Relaxed point defects in Ag2CuPSe4 (I-4)

Each is one defect in a periodic cell, named by the atoms that it adds and removes. Nearby atoms may have rearranged, and its site needn't be the most stable one. Unless it was free, the lattice is the bulk crystal's, which may come from another functional.

As in place of one Se atom (Ag12AsCu6P6Se23, charge +1), relaxed in r2SCAN:
48
Lattice="-8.9044 2.9681 -5.2944 -2.9681 8.9044 5.2944 2.9681 8.9044 -5.2944" pbc="T T T"
Ag -5.875 8.848 -7.999
Ag -6.003 14.81 -7.902
Se -4.375 10.651 -6.665
Se -7.492 7.154 -6.646
Se -7.532 13.054 -6.558
Ag -8.881 3 -5.288
Cu -5.954 5.95 -5.278
Ag -8.837 8.969 -5.305
Ag -8.898 14.922 -5.259
Ag -2.941 8.97 -5.246
Cu -5.891 11.9 -5.235
Ag -3.005 14.844 -5.193
Se -4.738 7.535 -3.968
As -4.689 13.437 -3.995
Se -7.029 16.184 -3.961
Se -7.138 4.381 -3.909
Se 1.245 7.504 -3.932
Se -1.133 10.303 -3.912
Se -7.148 10.352 -3.861
P -5.939 2.965 -2.652
Ag -2.979 5.912 -2.671
P -5.911 8.914 -2.66
Ag -3.003 11.929 -2.748
P 0.017 8.868 -2.633
Ag -8.961 11.93 -2.567
P -5.882 14.777 -2.581
Ag -2.991 17.79 -2.615
Se -1.397 1.774 -1.356
Se -1.419 7.684 -1.379
Se -4.483 10.16 -1.384
Se -1.418 13.621 -1.403
Se -4.561 4.183 -1.332
Se -7.295 7.704 -1.348
Se -10.489 10.085 -1.322
Se -7.328 13.637 -1.286
Se -4.544 16.057 -1.274
Cu -2.964 3.001 -0.017
Cu -8.884 8.9 -0.029
Cu -2.956 8.924 -0.006
Ag -5.898 11.848 0.033
Cu -2.921 14.851 0.004
Se -1.723 4.55 1.315
Se -1.75 10.494 1.334
Se -4.134 7.35 1.357
Se -7.705 10.48 1.351
Se -4.13 13.269 1.353
P -2.939 5.914 2.609
P -2.96 11.868 2.653

As in place of one Se atom (Ag32AsCu16P16Se63, charge -1), relaxed in r2SCAN:
128
Lattice="0 -11.8726 -10.5889 -11.8726 0 -10.5889 11.8726 0 -10.5889" pbc="T T T"
Ag 0 -11.868 -31.755
Ag 0.007 -8.942 -29.039
Se -1.569 -10.724 -27.772
Cu 5.898 -11.86 -26.48
Ag -2.911 -8.895 -26.468
Cu 0.011 -5.995 -26.47
Cu -5.917 -11.852 -26.445
Cu 0.028 -11.863 -26.429
Ag 2.952 -8.898 -26.349
As 1.247 -10.328 -25.211
Se -4.72 -10.281 -25.114
Se -1.197 -7.506 -25.081
Ag 2.868 -11.797 -23.896
P 0.068 -8.981 -23.877
Ag -2.924 -11.859 -23.815
P -5.942 -8.909 -23.817
Ag -2.956 -5.96 -23.84
Ag 2.94 -5.999 -23.812
P 0.006 -2.973 -23.819
Se -7.35 -10.107 -22.53
Se -1.411 -10.077 -22.521
Se 4.557 -10.089 -22.529
Se -4.568 -7.701 -22.515
Se 1.374 -7.714 -22.503
Se -1.403 -4.152 -22.527
Ag -5.925 -11.858 -21.19
Ag -0.015 -11.851 -21.227
Cu -8.895 -8.891 -21.155
Cu -2.975 -8.881 -21.181
Cu 2.971 -8.895 -21.193
Ag -0.013 -5.932 -21.2
Se -10.103 -10.477 -19.819
Se -4.161 -10.479 -19.822
Se 1.78 -10.491 -19.845
Se 7.703 -10.481 -19.839
Se -7.699 -7.311 -19.822
Se -1.768 -7.328 -19.825
Se 4.179 -7.339 -19.811
Se 1.782 -4.555 -19.835
Se -4.159 -4.545 -19.834
Se -1.778 -1.388 -19.827
Ag 0.006 -8.926 -18.558
Ag -0.015 -2.995 -18.56
P 8.892 -11.871 -18.517
Ag -5.935 -8.908 -18.545
Ag 5.949 -8.925 -18.528
P -8.907 -5.925 -18.515
P -2.966 -5.938 -18.525
P 2.976 -5.94 -18.523
P 8.911 -5.944 -18.505
Ag -5.942 -2.989 -18.538
Ag 5.933 -2.982 -18.532
P 2.972 -0.004 -18.524
Se 1.558 -1.216 -17.27
Se -7.524 -10.651 -17.243
Se -1.575 -10.671 -17.229
Se 4.362 -10.682 -17.216
Se -10.254 -7.155 -17.207
Se -4.372 -7.13 -17.233
Se 1.562 -7.137 -17.245
Se 7.513 -7.146 -17.22
Se -7.505 -4.725 -17.219
Se -1.575 -4.74 -17.222
Se 4.361 -4.739 -17.21
Se -4.392 -1.204 -17.242
Cu 0.002 -11.862 -15.876
Ag -2.982 -8.906 -15.884
Ag 2.967 -8.894 -15.893
Cu -5.911 -5.907 -15.868
Cu 0.015 -5.924 -15.874
Cu 5.955 -5.924 -15.87
Ag -2.971 -2.95 -15.894
Ag 2.973 -2.935 -15.887
Se -4.736 -10.306 -14.529
Se 1.208 -10.298 -14.527
Se -7.087 -7.493 -14.52
Se -1.186 -7.523 -14.547
Se 4.74 -7.512 -14.538
Se -10.68 -4.374 -14.532
Se 1.214 -4.364 -14.527
Se 7.15 -4.355 -14.52
Se -4.722 -4.343 -14.523
Se -7.127 -1.575 -14.531
Se -1.195 -1.606 -14.528
Se 4.71 -1.544 -14.498
P -5.912 -8.898 -13.214
P 0.002 -8.909 -13.227
Ag -2.967 -5.962 -13.243
Ag 2.968 -5.954 -13.248
P -5.934 -2.967 -13.22
P -0.014 -2.994 -13.219
P 5.928 -2.958 -13.239
Ag -8.904 -0.024 -13.238
Ag 8.9 -0.015 -13.248
Se -7.342 -4.178 -11.951
Se -1.401 -10.104 -11.937
Se -4.512 -7.694 -11.916
Se 1.394 -7.71 -11.925
Se -1.423 -4.197 -11.928
Se 4.527 -4.159 -11.948
Se -10.474 -1.773 -11.924
Se -4.529 -1.766 -11.935
Se 1.37 -1.789 -11.936
Se 7.326 -1.77 -11.935
Cu -2.941 -8.886 -10.551
Ag -5.94 -5.931 -10.586
Ag 0 -5.936 -10.571
Ag 5.922 -5.909 -10.596
Cu -8.886 -2.962 -10.577
Cu -2.957 -2.956 -10.562
Cu 2.961 -2.949 -10.596
Cu 8.902 -2.95 -10.586
Ag 5.929 0.001 -10.596
Se -1.737 -7.344 -9.187
Se -4.158 -4.552 -9.226
Se 1.778 -4.53 -9.245
Se -7.686 -1.388 -9.243
Se -1.756 -1.386 -9.223
Se 4.17 -1.394 -9.237
Ag -0.007 -2.991 -7.942
P -2.972 -0.004 -7.929
P 2.967 -0.002 -7.935
Se -1.562 -4.753 -6.624
Se -4.377 -1.194 -6.631
Se 1.564 -1.199 -6.643
Ag -2.961 -2.967 -5.31
Ag 2.957 -2.963 -5.283
Se -1.194 -1.576 -3.944

As in place of one Se atom (Ag32AsCu16P16Se63, atomic moments summing to 0.7 μB), relaxed in r2SCAN:
128
Lattice="0 -11.8726 -10.5889 -11.8726 0 -10.5889 11.8726 0 -10.5889" pbc="T T T"
Ag 0.009 -8.922 -29.069
Se -1.596 -10.708 -27.804
Cu 5.902 -11.867 -26.471
Cu -5.913 -11.854 -26.431
Cu -0.024 -11.846 -26.4
Ag 2.964 -8.936 -26.384
Cu 0.014 -5.923 -26.424
As 1.21 -10.333 -25.202
Se -4.715 -10.285 -25.109
Se -1.177 -7.522 -25.112
Ag 2.918 -11.75 -23.913
Ag -2.958 -5.963 -23.851
P -5.935 -8.906 -23.815
P 0.037 -8.945 -23.826
P 5.953 -8.902 -23.799
Ag 2.952 -5.988 -23.81
P 0.001 -2.965 -23.806
Se -7.354 -10.098 -22.535
Se -1.405 -10.097 -22.518
Se 4.546 -10.082 -22.506
Se -4.546 -7.705 -22.514
Se 1.374 -7.702 -22.481
Se -1.418 -4.161 -22.536
Ag -0.022 -11.862 -21.163
Ag -5.949 -11.849 -21.191
Cu -2.948 -8.874 -21.151
Cu 2.988 -8.863 -21.152
Ag -0.021 -5.907 -21.184
Cu -8.893 -8.899 -21.138
Se -10.114 -10.479 -19.819
Se -4.149 -10.485 -19.835
Se 1.787 -10.478 -19.837
Se 7.702 -10.486 -19.847
Se -7.693 -7.326 -19.803
Se -1.751 -7.326 -19.804
Se 4.194 -7.32 -19.793
Se -4.165 -4.56 -19.839
Se 1.785 -4.547 -19.828
Se -1.776 -1.4 -19.827
Ag -5.924 -8.941 -18.551
Ag -0.01 -3.002 -18.557
P -2.968 -11.867 -18.504
Ag 0.007 -8.942 -18.545
Ag 5.947 -8.939 -18.532
P -8.896 -5.94 -18.501
P -2.973 -5.943 -18.519
P 2.973 -5.933 -18.512
P 8.914 -5.939 -18.502
Ag 5.932 -3.001 -18.54
P 2.95 -0.008 -18.52
Se -4.408 -1.204 -17.253
Se 1.536 -1.203 -17.256
Se -7.522 -10.666 -17.236
Se -1.577 -10.669 -17.201
Se 4.362 -10.685 -17.212
Se -10.286 -7.142 -17.174
Se -4.386 -7.135 -17.235
Se 1.553 -7.128 -17.241
Se 7.5 -7.133 -17.229
Se -7.508 -4.727 -17.208
Se -1.58 -4.744 -17.219
Se 4.364 -4.738 -17.201
Ag -2.981 -8.883 -15.878
Ag 2.957 -8.884 -15.908
Ag 8.93 -8.887 -15.896
Cu -5.915 -5.909 -15.854
Cu 0.019 -5.916 -15.856
Ag -3.025 -2.984 -15.927
Ag 2.973 -2.929 -15.909
Cu 0.02 -11.849 -15.845
Cu 5.962 -5.917 -15.847
Se -1.235 -1.61 -14.561
Se -4.742 -10.299 -14.527
Se 1.217 -10.282 -14.514
Se -7.111 -7.503 -14.513
Se -1.187 -7.507 -14.531
Se 4.746 -7.517 -14.541
Se -4.72 -4.368 -14.488
Se -10.652 -4.349 -14.505
Se 1.22 -4.344 -14.528
Se 7.148 -4.345 -14.514
Se -7.121 -1.579 -14.525
Se 4.716 -1.556 -14.503
Ag 2.967 -5.967 -13.251
P 0.001 -8.903 -13.217
Ag -2.937 -5.949 -13.22
P -5.934 -2.967 -13.207
P 0.006 -2.954 -13.247
P 5.922 -2.962 -13.226
Ag -8.916 -0.034 -13.236
Ag -2.945 0.001 -13.229
Se 1.403 -1.712 -11.976
Se -1.418 -10.097 -11.946
Se -4.528 -7.699 -11.913
Se 1.396 -7.709 -11.914
Se -7.353 -4.163 -11.938
Se 4.51 -4.159 -11.942
Se -1.386 -4.133 -11.928
Se -10.486 -1.77 -11.903
Se -4.536 -1.764 -11.916
Se 7.32 -1.764 -11.929
Ag -0.024 -11.852 -10.593
Cu -2.94 -8.88 -10.55
Ag -5.944 -5.912 -10.598
Ag -0.022 -5.932 -10.6
Ag 5.912 -5.923 -10.612
Cu 8.893 -2.957 -10.586
Cu -8.879 -2.945 -10.551
Cu 2.917 -2.946 -10.607
Ag 5.913 -0.007 -10.589
Cu -2.95 -2.946 -10.547
Se -1.74 -7.334 -9.198
Se -4.146 -4.551 -9.235
Se 1.771 -4.56 -9.235
Se -7.689 -1.38 -9.223
Se -1.754 -1.391 -9.199
Se 4.148 -1.402 -9.238
Ag 5.924 -2.997 -7.978
Ag 0.011 -2.998 -7.939
P 2.965 0 -7.931
P 8.881 -0.013 -7.944
Se -1.567 -4.736 -6.612
Se -4.39 -1.192 -6.644
Se 1.553 -1.191 -6.645
Ag -2.98 -2.943 -5.313
Ag 2.956 -2.94 -5.297
Se -1.188 -1.576 -3.945
Ag -2.974 -0.019 -2.676
